Relaxed structures from a DFT study of H at the Σ3 (111)[1-10] symmetric tilt grain boundary in bcc W

They can include metastable forms and reference structures, such as a clean host or a free molecule. Learned potentials proposed many of the starting structures, and made any amorphous part.

A slab (1 H and 120 W atoms), relaxed in r2SCAN with the first 20 atoms held:
121
Lattice="8.9633 0 0 4.4816 7.7624 0 0 0 39.32" pbc="T T F"
W 2.237 1.299 18.134
W 6.719 1.299 18.134
W 4.478 5.181 18.134
W 8.96 5.181 18.134
W 4.478 2.593 18.867
W 8.96 2.593 18.867
W 6.719 6.474 18.867
W 11.2 6.474 18.867
W 4.478 0.006 20.116
W 8.959 0.006 20.116
W 6.719 3.887 20.116
W 11.2 3.887 20.116
W 4.478 2.593 21.348
W 8.96 2.593 21.348
W 6.719 6.474 21.348
W 11.2 6.474 21.348
W 2.237 1.299 22.105
W 6.719 1.299 22.105
W 4.478 5.181 22.105
W 8.96 5.181 22.105
W 6.719 3.88 6.488
W 11.2 3.88 6.488
W 8.959 7.761 6.488
W 13.441 7.761 6.488
W 2.237 1.294 7.211
W 6.718 1.294 7.21
W 4.478 5.175 7.211
W 8.96 5.175 7.21
W 4.478 2.587 7.911
W 8.959 2.587 7.911
W 6.719 6.468 7.911
W 11.2 6.469 7.911
W 4.478 0.001 8.976
W 8.959 0.001 8.976
W 6.718 3.882 8.976
W 11.2 3.882 8.976
W 2.237 1.296 9.851
W 6.719 1.296 9.851
W 4.478 5.177 9.851
W 8.959 5.177 9.851
W 4.478 2.591 10.794
W 8.959 2.591 10.794
W 6.719 6.473 10.794
W 11.2 6.473 10.794
W 4.478 0.005 11.71
W 8.959 0.005 11.71
W 6.719 3.886 11.71
W 11.2 3.886 11.71
W 2.237 1.297 12.637
W 6.719 1.297 12.637
W 4.478 5.178 12.637
W 8.96 5.178 12.637
W 4.478 2.592 13.528
W 8.96 2.592 13.528
W 6.719 6.473 13.528
W 11.2 6.473 13.528
W 4.478 0.004 14.459
W 8.959 0.004 14.459
W 6.719 3.885 14.459
W 11.2 3.885 14.459
W 2.237 1.298 15.363
W 6.719 1.298 15.364
W 4.478 5.18 15.364
W 8.96 5.18 15.364
W 4.478 2.593 16.259
W 8.96 2.593 16.259
W 6.719 6.474 16.259
W 11.2 6.474 16.259
W 4.478 0.006 17.217
W 8.96 0.005 17.217
W 6.719 3.887 17.217
W 11.201 3.886 17.217
W 4.478 0.006 23.009
W 8.96 0.006 23.009
W 6.719 3.887 23.011
W 11.201 3.887 23.009
W 4.479 2.593 23.971
W 8.96 2.593 23.971
W 6.719 6.474 23.971
W 11.201 6.474 23.969
W 2.238 1.299 24.852
W 6.72 1.298 24.854
W 4.477 5.181 24.853
W 8.962 5.181 24.854
W 4.479 0.005 25.766
W 8.96 0.004 25.766
W 6.719 3.886 25.765
W 11.202 3.886 25.766
W 4.48 2.594 26.682
W 8.96 2.593 26.683
W 6.719 6.473 26.682
W 11.202 6.473 26.689
W 2.238 1.3 27.599
W 6.719 1.304 27.599
W 4.482 5.18 27.602
W 8.957 5.181 27.598
W 4.478 0.007 28.522
W 8.961 0.006 28.523
W 6.721 3.887 28.526
W 11.202 3.888 28.523
W 8.957 2.596 29.448
W 11.197 6.477 29.43
W 4.481 2.595 29.454
W 6.719 6.472 29.454
W 2.242 1.297 30.338
W 6.713 1.284 30.349
W 8.971 5.193 30.348
W 4.473 5.184 30.354
W 4.483 0.002 31.382
W 8.959 0.012 31.35
W 6.73 3.88 31.371
W 11.195 3.884 31.353
W 4.474 2.605 32.099
W 8.97 2.586 32.093
W 6.706 6.473 32.1
W 11.211 6.468 32.159
W 2.243 1.296 32.826
W 6.716 1.355 32.845
W 8.91 5.154 32.844
W 4.46 5.191 32.865
H 11.951 6.054 33.813

A slab (1 H and 119 W atoms), relaxed in r2SCAN with the first 20 atoms held:
120
Lattice="8.9633 0 0 4.4816 7.7624 0 0 0 39.32" pbc="T T F"
W 2.237 1.299 18.134
W 6.719 1.299 18.134
W 4.478 5.181 18.134
W 8.96 5.181 18.134
W 4.478 2.593 18.867
W 8.96 2.593 18.867
W 6.719 6.474 18.867
W 11.2 6.474 18.867
W 4.478 0.006 20.116
W 8.959 0.006 20.116
W 6.719 3.887 20.116
W 11.2 3.887 20.116
W 4.478 2.593 21.348
W 8.96 2.593 21.348
W 6.719 6.474 21.348
W 11.2 6.474 21.348
W 2.237 1.299 22.105
W 6.719 1.299 22.105
W 4.478 5.181 22.105
W 8.96 5.181 22.105
H 11.965 5.708 6.225
W 6.755 3.909 6.483
W 11.115 3.875 6.497
W 8.923 7.736 6.479
W 4.491 5.13 7.25
W 8.934 5.19 7.232
W 2.26 1.321 7.265
W 6.662 1.329 7.257
W 4.476 2.596 8.021
W 8.942 2.591 7.996
W 6.702 6.476 8.012
W 11.203 6.504 7.977
W 8.96 0.008 8.833
W 6.734 3.899 8.982
W 11.175 3.903 8.98
W 8.957 7.745 8.977
W 2.234 1.304 9.862
W 6.714 1.298 9.854
W 4.48 5.182 9.861
W 8.957 5.183 9.887
W 4.476 2.596 10.797
W 8.957 2.584 10.789
W 6.708 6.484 10.793
W 11.21 6.482 10.781
W 4.477 0.01 11.721
W 8.958 0.009 11.676
W 6.717 3.888 11.722
W 11.201 3.891 11.725
W 2.238 1.302 12.637
W 6.717 1.302 12.634
W 4.477 5.181 12.634
W 8.96 5.182 12.631
W 4.479 2.595 13.534
W 8.959 2.585 13.53
W 6.711 6.48 13.532
W 11.208 6.481 13.532
W 4.478 0.004 14.462
W 8.96 0.005 14.459
W 6.72 3.889 14.463
W 11.199 3.889 14.463
W 2.238 1.301 15.367
W 6.719 1.301 15.368
W 4.478 5.18 15.367
W 8.96 5.18 15.365
W 4.478 2.593 16.258
W 8.96 2.593 16.258
W 6.718 6.475 16.258
W 11.201 6.475 16.257
W 4.478 0.004 17.217
W 8.96 0.006 17.214
W 6.72 3.888 17.218
W 11.199 3.888 17.218
W 4.478 0.006 23.009
W 8.96 0.005 23.009
W 6.719 3.887 23.009
W 11.201 3.887 23.009
W 4.478 2.593 23.971
W 8.96 2.593 23.971
W 6.719 6.474 23.971
W 11.2 6.474 23.971
W 2.237 1.299 24.852
W 6.719 1.299 24.852
W 4.478 5.18 24.852
W 8.96 5.18 24.851
W 4.478 0.004 25.767
W 8.96 0.004 25.767
W 6.719 3.886 25.767
W 11.2 3.886 25.767
W 4.478 2.592 26.68
W 8.96 2.592 26.68
W 6.719 6.473 26.68
W 11.2 6.473 26.68
W 2.237 1.3 27.597
W 6.719 1.3 27.597
W 4.478 5.181 27.597
W 8.96 5.181 27.597
W 4.478 0.006 28.522
W 8.96 0.006 28.522
W 6.719 3.887 28.522
W 11.201 3.887 28.522
W 4.478 2.593 29.453
W 8.96 2.592 29.453
W 6.719 6.474 29.453
W 11.2 6.474 29.453
W 2.237 1.298 30.334
W 6.719 1.298 30.334
W 4.478 5.179 30.334
W 8.96 5.179 30.334
W 4.478 0.004 31.383
W 8.96 0.004 31.383
W 6.719 3.885 31.383
W 11.201 3.885 31.383
W 4.478 2.591 32.097
W 8.96 2.591 32.096
W 6.719 6.472 32.096
W 11.2 6.472 32.096
W 2.237 1.297 32.825
W 6.719 1.297 32.825
W 4.478 5.178 32.825
W 8.96 5.178 32.825

A slab (1 H and 120 W atoms), relaxed in r2SCAN with the first 20 atoms held:
121
Lattice="8.9633 0 0 4.4816 7.7624 0 0 0 39.32" pbc="T T F"
W 2.237 1.299 18.134
W 6.719 1.299 18.134
W 4.478 5.181 18.134
W 8.96 5.181 18.134
W 4.478 2.593 18.867
W 8.96 2.593 18.867
W 6.719 6.474 18.867
W 11.2 6.474 18.867
W 4.478 0.006 20.116
W 8.959 0.006 20.116
W 6.719 3.887 20.116
W 11.2 3.887 20.116
W 4.478 2.593 21.348
W 8.96 2.593 21.348
W 6.719 6.474 21.348
W 11.2 6.474 21.348
W 2.237 1.299 22.105
W 6.719 1.299 22.105
W 4.478 5.181 22.105
W 8.96 5.181 22.105
W 4.478 0 6.488
W 8.959 0 6.488
W 6.718 3.881 6.488
W 11.2 3.881 6.488
W 2.237 1.295 7.211
W 6.719 1.295 7.211
W 4.478 5.176 7.211
W 8.959 5.176 7.211
W 4.478 2.588 7.911
W 8.959 2.589 7.911
W 6.719 6.47 7.911
W 11.2 6.47 7.911
W 4.478 0.002 8.976
W 8.959 0.002 8.976
W 6.719 3.883 8.976
W 11.2 3.883 8.976
W 2.237 1.297 9.851
W 6.718 1.297 9.851
W 4.478 5.178 9.851
W 8.959 5.178 9.851
W 4.478 2.592 10.794
W 8.959 2.592 10.795
W 6.719 6.473 10.795
W 11.2 6.473 10.795
W 4.478 0.006 11.71
W 8.959 0.006 11.71
W 6.719 3.887 11.71
W 11.2 3.887 11.71
W 2.237 1.298 12.637
W 6.719 1.298 12.637
W 4.478 5.179 12.637
W 8.959 5.179 12.637
W 4.478 2.592 13.528
W 8.96 2.592 13.528
W 6.719 6.473 13.528
W 11.2 6.473 13.528
W 4.478 0.004 14.459
W 8.959 0.004 14.459
W 6.719 3.885 14.459
W 11.2 3.886 14.459
W 2.237 1.299 15.364
W 6.719 1.299 15.364
W 4.478 5.18 15.364
W 8.96 5.18 15.364
W 4.478 2.593 16.259
W 8.96 2.593 16.259
W 6.719 6.474 16.259
W 11.2 6.474 16.259
W 4.478 0.006 17.218
W 8.959 0.006 17.218
W 6.719 3.887 17.218
W 11.201 3.887 17.218
W 4.478 0.005 23.006
W 8.96 0.005 23.006
W 6.719 3.888 23.006
W 11.201 3.887 23.008
W 4.477 2.593 23.971
W 8.96 2.593 23.971
W 6.719 6.474 23.973
W 11.2 6.473 23.971
W 6.719 1.299 24.844
W 2.237 1.299 24.851
W 4.478 5.18 24.851
W 8.96 5.18 24.851
W 4.482 0.007 25.769
W 8.956 0.007 25.768
W 6.719 3.881 25.769
W 11.2 3.886 25.769
W 4.478 2.592 26.682
W 8.959 2.592 26.682
W 6.719 6.473 26.675
W 11.2 6.474 26.681
W 2.237 1.3 27.599
W 6.719 1.299 27.613
W 4.478 5.181 27.599
W 8.959 5.181 27.599
W 0.006 0 28.516
W 4.468 0 28.516
W 6.719 3.898 28.516
W 11.2 3.887 28.529
W 4.479 2.592 29.455
W 8.959 2.592 29.455
W 6.719 6.474 29.452
W 11.2 6.474 29.455
W 2.237 1.301 30.338
W 6.719 1.298 30.266
W 4.475 5.177 30.338
W 8.962 5.177 30.338
W 4.501 0.017 31.367
W 8.937 0.017 31.367
W 6.719 3.859 31.368
W 11.2 3.884 31.386
W 4.495 2.581 32.106
W 8.942 2.581 32.106
W 6.719 6.473 32.078
W 11.2 6.492 32.105
W 2.237 1.291 32.826
W 4.482 5.181 32.826
W 8.955 5.181 32.826
W 6.718 1.297 32.933
H 6.722 1.301 34.699
